Relaxed structures from a DFT study of interstitial W at the 30° Shockley partial in Si (Fd-3m)

They can include metastable forms and reference structures, such as a clean host or a free molecule. Learned potentials proposed many of the starting structures, and made any amorphous part.

The defect in the perfect supercell (Si576W, charge +2), relaxed in r2SCAN:
577
Lattice="20.0042 -18.8602 0 20.0042 18.8602 0 0 0 15.3993" pbc="T T T"
Si 20.004 -16.502 0
Si 22.227 -15.717 0
Si 15.559 -13.357 0
Si 22.224 -13.359 0
Si 17.782 -12.573 0
Si 24.448 -12.574 0.002
Si 11.114 -10.216 -0.001
Si 17.78 -10.215 -0.001
Si 24.439 -10.217 0.001
Si 13.336 -9.431 -0.001
Si 20.002 -9.429 0
Si 26.659 -9.419 0.021
Si 13.336 -7.073 -0.001
Si 20.001 -7.071 -0.001
Si 26.666 -7.065 0
Si 8.891 -6.289 0
Si 15.558 -6.288 -0.001
Si 22.224 -6.284 0
Si 28.899 -6.298 0.011
Si 8.891 -3.931 0
Si 15.558 -3.93 0
Si 22.223 -3.927 0
Si 35.567 -3.93 0.007
Si 4.447 -3.144 0
Si 11.113 -3.148 0
Si 17.78 -3.143 0
Si 24.445 -3.141 0.001
Si 31.1 -3.131 0.027
Si 4.445 -0.787 0
Si 11.113 -0.789 0
Si 17.781 -0.785 0
Si 24.446 -0.784 0
Si 31.115 -0.766 0.003
Si 37.787 -0.784 0.001
Si 0.003 0 0
Si 6.667 -0.004 -0.001
Si 13.336 -0.008 0
Si 20.003 0 0
Si 26.668 0.001 0
Si 33.343 0.001 0.004
Si 13.338 2.35 0.003
Si 6.664 2.353 0
Si 20.005 2.358 0
Si 26.67 2.359 -0.001
Si 33.341 2.363 0
Si 8.887 3.133 -0.001
Si 15.56 3.135 0.003
Si 22.226 3.144 0
Si 28.892 3.144 0
Si 35.565 3.144 0.001
Si 8.885 5.491 0.002
Si 15.564 5.493 0.002
Si 22.228 5.501 0
Si 28.894 5.503 -0.001
Si 24.45 6.287 0
Si 31.117 6.285 0
Si 17.793 8.642 -0.001
Si 24.451 8.644 0
Si 13.354 9.342 0.035
Si 20.014 9.432 0
Si 26.673 9.429 0
Si 20.01 11.789 0.002
Si 26.673 11.787 -0.001
Si 22.232 12.575 0.001
Si 22.23 14.932 0
Si 17.788 15.716 0.001
Si 11.085 8.594 0.05
Si 18.894 -15.716 1.925
Si 18.892 -13.358 1.925
Si 25.559 -13.361 1.925
Si 14.448 -12.573 1.925
Si 21.115 -12.573 1.925
Si 14.447 -10.215 1.924
Si 21.111 -10.215 1.924
Si 27.777 -10.22 1.932
Si 10.003 -9.432 1.924
Si 16.67 -9.43 1.924
Si 23.333 -9.428 1.927
Si 29.991 -9.416 1.944
Si 10.002 -7.073 1.924
Si 16.669 -7.072 1.924
Si 23.335 -7.071 1.924
Si 29.996 -7.068 1.94
Si 12.225 -6.289 1.924
Si 18.891 -6.285 1.925
Si 25.557 -6.281 1.927
Si 32.214 -6.297 1.924
Si 5.558 -3.93 1.925
Si 12.225 -3.931 1.925
Si 18.89 -3.927 1.925
Si 25.555 -3.925 1.926
Si 32.234 -3.93 1.929
Si 7.78 -3.145 1.924
Si 14.447 -3.146 1.925
Si 21.113 -3.142 1.925
Si 27.778 -3.145 1.927
Si 34.454 -3.143 1.928
Si 1.113 -0.784 1.925
Si 7.779 -0.787 1.925
Si 14.448 -0.788 1.926
Si 21.114 -0.785 1.925
Si 27.781 -0.785 1.923
Si 34.455 -0.783 1.927
Si 3.336 0 1.925
Si 10.002 -0.004 1.924
Si 16.67 -0.003 1.926
Si 23.335 0.001 1.925
Si 30 0.004 1.931
Si 36.677 0.002 1.926
Si 3.333 2.358 1.925
Si 10.001 2.355 1.926
Si 16.672 2.355 1.927
Si 23.337 2.358 1.925
Si 30.006 2.364 1.925
Si 36.675 2.36 1.926
Si 5.556 3.142 1.925
Si 12.225 3.133 1.927
Si 18.893 3.143 1.925
Si 25.559 3.144 1.925
Si 32.229 3.144 1.926
Si 12.224 5.492 1.929
Si 18.895 5.501 1.924
Si 25.561 5.501 1.925
Si 32.23 5.503 1.924
Si 7.778 6.283 1.927
Si 14.442 6.282 1.917
Si 21.117 6.287 1.925
Si 27.783 6.286 1.925
Si 21.12 8.644 1.926
Si 27.785 8.644 1.924
Si 16.697 9.443 1.923
Si 23.342 9.431 1.925
Si 16.673 11.798 1.927
Si 23.341 11.788 1.925
Si 18.897 12.58 1.923
Si 25.563 12.573 1.925
Si 18.899 14.936 1.926
Si 21.121 15.72 1.925
Si 14.478 8.654 1.971
Si 20.005 -16.501 3.85
Si 22.227 -15.717 3.85
Si 15.559 -13.357 3.85
Si 22.225 -13.36 3.849
Si 17.782 -12.572 3.85
Si 24.447 -12.574 3.85
Si 11.114 -10.216 3.849
Si 17.78 -10.215 3.849
Si 13.336 -9.431 3.849
Si 20.002 -9.429 3.849
Si 13.336 -7.072 3.849
Si 20.002 -7.071 3.849
Si 8.891 -6.288 3.849
Si 15.559 -6.288 3.849
Si 22.224 -6.285 3.849
Si 8.891 -3.93 3.849
Si 15.559 -3.93 3.85
Si 22.224 -3.928 3.849
Si 4.447 -3.144 3.85
Si 11.114 -3.146 3.849
Si 31.113 -3.143 3.85
Si 4.446 -0.787 3.85
Si 11.113 -0.787 3.849
Si 24.447 -0.784 3.85
Si 31.119 -0.784 3.848
Si 0.002 0.002 3.85
Si 6.668 -0.003 3.849
Si 26.669 0 3.85
Si 6.666 2.355 3.85
Si 20.004 2.359 3.85
Si 26.672 2.358 3.849
Si 33.342 2.36 3.85
Si 15.556 3.145 3.847
Si 22.226 3.144 3.85
Si 35.564 3.145 3.85
Si 15.56 5.508 3.85
Si 22.227 5.501 3.85
Si 28.896 5.502 3.85
Si 11.108 6.282 3.85
Si 17.783 6.288 3.849
Si 24.45 6.287 3.85
Si 31.118 6.286 3.85
Si 24.452 8.644 3.85
Si 26.674 9.429 3.849
Si 20.005 11.79 3.849
Si 26.673 11.787 3.849
Si 22.229 12.575 3.849
Si 22.229 14.932 3.85
Si 24.443 -10.217 3.85
Si 26.664 -9.429 3.853
Si 26.665 -7.072 3.851
Si 28.884 -6.281 3.859
Si 28.891 -3.925 3.852
Si 35.567 -3.924 3.853
Si 17.78 -3.142 3.851
Si 24.445 -3.14 3.851
Si 17.781 -0.784 3.852
Si 37.788 -0.782 3.85
Si 13.336 -0.005 3.85
Si 20.003 0.001 3.85
Si 33.341 0.002 3.85
Si 13.336 2.354 3.852
Si 8.889 3.139 3.85
Si 28.893 3.143 3.851
Si 8.887 5.496 3.852
Si 11.107 8.64 3.854
Si 17.79 8.645 3.855
Si 13.32 9.443 3.866
Si 20.011 9.434 3.85
Si 13.338 11.798 3.853
Si 15.559 12.58 3.851
Si 17.785 15.721 3.85
Si 18.894 -15.715 5.774
Si 18.893 -13.358 5.774
Si 25.558 -13.362 5.774
Si 14.448 -12.573 5.774
Si 21.115 -12.572 5.774
Si 14.448 -10.215 5.774
Si 21.112 -10.215 5.774
Si 27.778 -10.218 5.774
Si 10.003 -9.431 5.774
Si 16.67 -9.429 5.774
Si 23.333 -9.429 5.774
Si 29.998 -9.429 5.774
Si 10.003 -7.073 5.774
Si 16.67 -7.072 5.774
Si 23.333 -7.072 5.774
Si 30.004 -7.072 5.775
Si 12.225 -6.288 5.774
Si 18.892 -6.286 5.774
Si 25.554 -6.284 5.774
Si 32.222 -6.276 5.776
Si 5.558 -3.93 5.774
Si 12.225 -3.929 5.774
Si 18.892 -3.929 5.774
Si 25.556 -3.927 5.774
Si 32.228 -3.921 5.774
Si 7.78 -3.145 5.774
Si 14.448 -3.146 5.774
Si 21.113 -3.142 5.774
Si 27.777 -3.138 5.774
Si 34.452 -3.138 5.775
Si 1.113 -0.784 5.774
Si 7.779 -0.788 5.774
Si 14.448 -0.788 5.774
Si 21.114 -0.784 5.774
Si 27.782 -0.783 5.774
Si 34.454 -0.781 5.774
Si 3.336 0 5.774
Si 10.002 -0.004 5.774
Si 16.667 0.004 5.775
Si 23.336 0.002 5.774
Si 30.005 -0.002 5.774
Si 36.676 0.003 5.775
Si 3.333 2.357 5.774
Si 10.001 2.354 5.774
Si 16.669 2.366 5.775
Si 23.337 2.359 5.774
Si 30.008 2.357 5.774
Si 36.676 2.361 5.774
Si 5.556 3.142 5.774
Si 12.222 3.14 5.774
Si 18.893 3.145 5.775
Si 25.56 3.143 5.774
Si 32.229 3.144 5.774
Si 12.222 5.499 5.774
Si 18.894 5.502 5.775
Si 25.561 5.5 5.774
Si 32.23 5.502 5.774
Si 7.775 6.285 5.774
Si 14.443 6.287 5.775
Si 21.116 6.288 5.775
Si 27.783 6.287 5.774
Si 14.453 8.644 5.773
Si 21.121 8.645 5.774
Si 27.785 8.645 5.774
Si 16.672 9.436 5.775
Si 23.343 9.431 5.774
Si 16.673 11.792 5.775
Si 23.338 11.788 5.774
Si 18.895 12.578 5.775
Si 25.561 12.573 5.774
Si 18.896 14.935 5.774
Si 21.119 15.719 5.774
Si 20.005 -16.501 7.699
Si 22.227 -15.716 7.699
Si 15.56 -13.357 7.699
Si 22.226 -13.359 7.699
Si 17.782 -12.572 7.699
Si 24.448 -12.574 7.698
Si 11.115 -10.215 7.699
Si 17.78 -10.215 7.699
Si 24.443 -10.217 7.697
Si 13.337 -9.431 7.699
Si 20.002 -9.428 7.699
Si 26.664 -9.429 7.695
Si 13.336 -7.072 7.699
Si 20.003 -7.071 7.7
Si 26.665 -7.072 7.697
Si 8.891 -6.288 7.699
Si 15.559 -6.287 7.699
Si 22.225 -6.284 7.699
Si 28.884 -6.281 7.69
Si 8.891 -3.93 7.699
Si 15.559 -3.93 7.699
Si 22.224 -3.927 7.699
Si 28.891 -3.925 7.697
Si 35.567 -3.923 7.697
Si 4.448 -3.143 7.699
Si 11.114 -3.146 7.699
Si 17.78 -3.142 7.698
Si 24.445 -3.14 7.697
Si 31.114 -3.143 7.698
Si 4.446 -0.786 7.699
Si 11.113 -0.787 7.699
Si 17.781 -0.784 7.697
Si 24.447 -0.783 7.699
Si 31.119 -0.784 7.7
Si 37.789 -0.782 7.698
Si 0.003 0.002 7.699
Si 6.668 -0.002 7.699
Si 13.336 -0.004 7.698
Si 20.003 0.001 7.699
Si 26.669 0.001 7.699
Si 33.341 0.002 7.698
Si 6.666 2.355 7.699
Si 13.336 2.354 7.697
Si 20.005 2.359 7.699
Si 26.672 2.358 7.7
Si 33.342 2.361 7.699
Si 8.889 3.139 7.698
Si 15.555 3.146 7.703
Si 22.226 3.145 7.699
Si 28.893 3.144 7.697
Si 35.564 3.145 7.699
Si 8.887 5.496 7.697
Si 15.56 5.508 7.7
Si 22.227 5.502 7.699
Si 28.895 5.503 7.698
Si 11.108 6.282 7.699
Si 17.783 6.288 7.701
Si 24.45 6.287 7.699
Si 31.118 6.286 7.699
Si 11.107 8.64 7.695
Si 17.791 8.646 7.693
Si 24.452 8.644 7.699
Si 13.319 9.444 7.68
Si 20.012 9.434 7.699
Si 26.674 9.43 7.699
Si 13.338 11.799 7.699
Si 20.004 11.79 7.7
Si 26.673 11.788 7.698
Si 15.559 12.58 7.7
Si 22.228 12.576 7.7
Si 22.23 14.932 7.699
Si 17.786 15.721 7.699
Si 18.895 -15.715 9.624
Si 18.893 -13.358 9.624
Si 25.559 -13.36 9.623
Si 14.448 -12.573 9.623
Si 21.115 -12.572 9.624
Si 14.448 -10.214 9.624
Si 21.111 -10.215 9.623
Si 27.777 -10.22 9.615
Si 10.003 -9.432 9.624
Si 16.67 -9.43 9.624
Si 23.333 -9.428 9.621
Si 29.991 -9.416 9.605
Si 10.002 -7.073 9.623
Si 16.67 -7.072 9.624
Si 23.335 -7.071 9.625
Si 29.996 -7.068 9.61
Si 12.225 -6.289 9.623
Si 18.891 -6.285 9.624
Si 25.558 -6.281 9.621
Si 32.215 -6.298 9.631
Si 5.558 -3.929 9.624
Si 12.225 -3.93 9.624
Si 18.891 -3.927 9.623
Si 25.555 -3.925 9.622
Si 32.234 -3.93 9.619
Si 7.78 -3.145 9.624
Si 14.447 -3.146 9.623
Si 21.113 -3.141 9.624
Si 27.778 -3.144 9.622
Si 34.454 -3.143 9.622
Si 1.114 -0.783 9.623
Si 7.779 -0.787 9.624
Si 14.448 -0.788 9.623
Si 21.114 -0.784 9.624
Si 27.781 -0.784 9.625
Si 34.455 -0.782 9.621
Si 3.336 0.001 9.624
Si 10.002 -0.003 9.624
Si 16.67 -0.002 9.623
Si 23.336 0.002 9.624
Si 30 0.006 9.617
Si 36.678 0.002 9.623
Si 3.334 2.358 9.623
Si 10.001 2.355 9.623
Si 16.672 2.355 9.622
Si 23.337 2.359 9.624
Si 30.005 2.365 9.623
Si 36.676 2.36 9.623
Si 5.556 3.142 9.623
Si 12.226 3.133 9.622
Si 18.893 3.144 9.624
Si 25.559 3.144 9.624
Si 32.229 3.144 9.623
Si 12.223 5.492 9.62
Si 18.895 5.502 9.625
Si 25.561 5.501 9.624
Si 32.23 5.504 9.623
Si 7.778 6.283 9.621
Si 14.442 6.284 9.633
Si 21.117 6.288 9.624
Si 27.783 6.286 9.623
Si 21.12 8.644 9.623
Si 27.785 8.644 9.623
Si 14.48 8.656 9.572
Si 16.699 9.444 9.626
Si 23.342 9.431 9.624
Si 16.672 11.798 9.623
Si 23.341 11.788 9.623
Si 18.896 12.581 9.627
Si 25.563 12.573 9.623
Si 18.9 14.937 9.622
Si 21.122 15.72 9.624
Si 20.004 -16.502 11.549
Si 22.228 -15.717 11.548
Si 15.559 -13.356 11.548
Si 22.225 -13.359 11.549
Si 17.782 -12.572 11.549
Si 24.448 -12.574 11.547
Si 11.114 -10.215 11.549
Si 17.781 -10.214 11.549
Si 24.438 -10.216 11.547
Si 13.336 -9.431 11.549
Si 20.003 -9.428 11.549
Si 26.658 -9.419 11.526
Si 13.336 -7.072 11.549
Si 20.002 -7.071 11.549
Si 26.667 -7.064 11.549
Si 8.891 -6.289 11.549
Si 15.558 -6.288 11.549
Si 22.224 -6.284 11.548
Si 28.9 -6.297 11.539
Si 8.891 -3.931 11.549
Si 15.558 -3.929 11.549
Si 22.223 -3.927 11.549
Si 35.568 -3.93 11.542
Si 4.448 -3.144 11.549
Si 11.113 -3.147 11.548
Si 17.78 -3.143 11.549
Si 24.445 -3.14 11.548
Si 31.098 -3.128 11.518
Si 4.445 -0.787 11.549
Si 11.113 -0.789 11.548
Si 17.781 -0.785 11.549
Si 24.446 -0.783 11.549
Si 31.115 -0.763 11.544
Si 37.787 -0.784 11.547
Si 0.003 0 11.549
Si 6.667 -0.004 11.549
Si 13.336 -0.008 11.548
Si 20.003 0.001 11.549
Si 26.668 0.001 11.549
Si 33.343 0.002 11.545
Si 13.338 2.35 11.546
Si 6.664 2.353 11.548
Si 20.005 2.358 11.549
Si 26.67 2.359 11.549
Si 33.342 2.364 11.548
Si 8.887 3.133 11.549
Si 15.559 3.135 11.546
Si 22.227 3.144 11.549
Si 28.892 3.144 11.549
Si 35.565 3.145 11.548
Si 8.885 5.492 11.546
Si 15.564 5.494 11.548
Si 22.228 5.501 11.549
Si 28.895 5.503 11.549
Si 24.45 6.287 11.549
Si 31.117 6.285 11.549
Si 11.087 8.595 11.498
Si 24.452 8.644 11.548
Si 13.357 9.334 11.51
Si 20.013 9.432 11.549
Si 26.674 9.429 11.549
Si 20.01 11.789 11.547
Si 26.673 11.787 11.548
Si 22.232 12.575 11.548
Si 22.23 14.932 11.549
Si 17.788 15.716 11.548
Si 28.885 -3.93 11.551
Si 11.114 6.248 11.555
Si 17.784 6.285 11.552
Si 17.793 8.642 11.55
Si 13.322 11.829 11.575
Si 15.56 12.562 11.565
Si 18.897 -15.714 13.474
Si 18.893 -13.356 13.474
Si 25.559 -13.354 13.474
Si 14.448 -12.574 13.474
Si 21.116 -12.572 13.474
Si 14.447 -10.215 13.473
Si 21.112 -10.214 13.474
Si 27.727 -10.207 13.473
Si 10.002 -9.432 13.474
Si 16.67 -9.43 13.474
Si 23.335 -9.427 13.474
Si 10.002 -7.073 13.473
Si 16.669 -7.072 13.474
Si 23.333 -7.07 13.474
Si 30.026 -7.026 13.475
Si 12.225 -6.289 13.474
Si 18.891 -6.286 13.474
Si 25.556 -6.282 13.474
Si 32.219 -6.126 13.484
Si 5.558 -3.93 13.474
Si 12.225 -3.93 13.474
Si 18.891 -3.928 13.474
Si 25.553 -3.925 13.474
Si 32.233 -3.783 13.469
Si 7.78 -3.147 13.474
Si 14.447 -3.147 13.474
Si 21.113 -3.142 13.474
Si 27.777 -3.144 13.474
Si 34.489 -3.127 13.474
Si 1.115 -0.782 13.474
Si 7.778 -0.789 13.474
Si 14.448 -0.788 13.474
Si 21.113 -0.784 13.474
Si 27.779 -0.784 13.474
Si 34.459 -0.763 13.474
Si 3.338 0.003 13.474
Si 10.001 -0.008 13.474
Si 16.669 -0.001 13.474
Si 23.335 0.002 13.474
Si 30 0.001 13.474
Si 36.685 0.006 13.474
Si 9.998 2.349 13.474
Si 3.335 2.362 13.474
Si 16.672 2.357 13.474
Si 23.337 2.359 13.474
Si 30.005 2.363 13.474
Si 36.677 2.366 13.474
Si 5.56 3.145 13.474
Si 12.224 3.12 13.474
Si 18.894 3.142 13.474
Si 25.559 3.144 13.474
Si 32.229 3.142 13.474
Si 12.225 5.474 13.474
Si 18.897 5.499 13.474
Si 25.56 5.502 13.474
Si 32.229 5.503 13.474
Si 14.441 6.25 13.475
Si 7.786 6.281 13.474
Si 21.118 6.287 13.474
Si 27.783 6.286 13.474
Si 14.504 8.598 13.472
Si 21.122 8.644 13.474
Si 27.784 8.645 13.474
Si 9.961 9.343 13.475
Si 16.695 9.445 13.475
Si 23.343 9.431 13.474
W 12.226 10.245 13.47
Si 16.69 11.793 13.475
Si 23.341 11.788 13.474
Si 18.909 12.58 13.474
Si 25.563 12.573 13.474
Si 18.9 14.936 13.474
Si 21.123 15.721 13.474
Si 28.886 -3.931 15.397
Si 11.115 6.247 15.394
Si 17.784 6.284 15.397
Si 13.325 11.833 15.381
Si 15.564 12.563 15.387
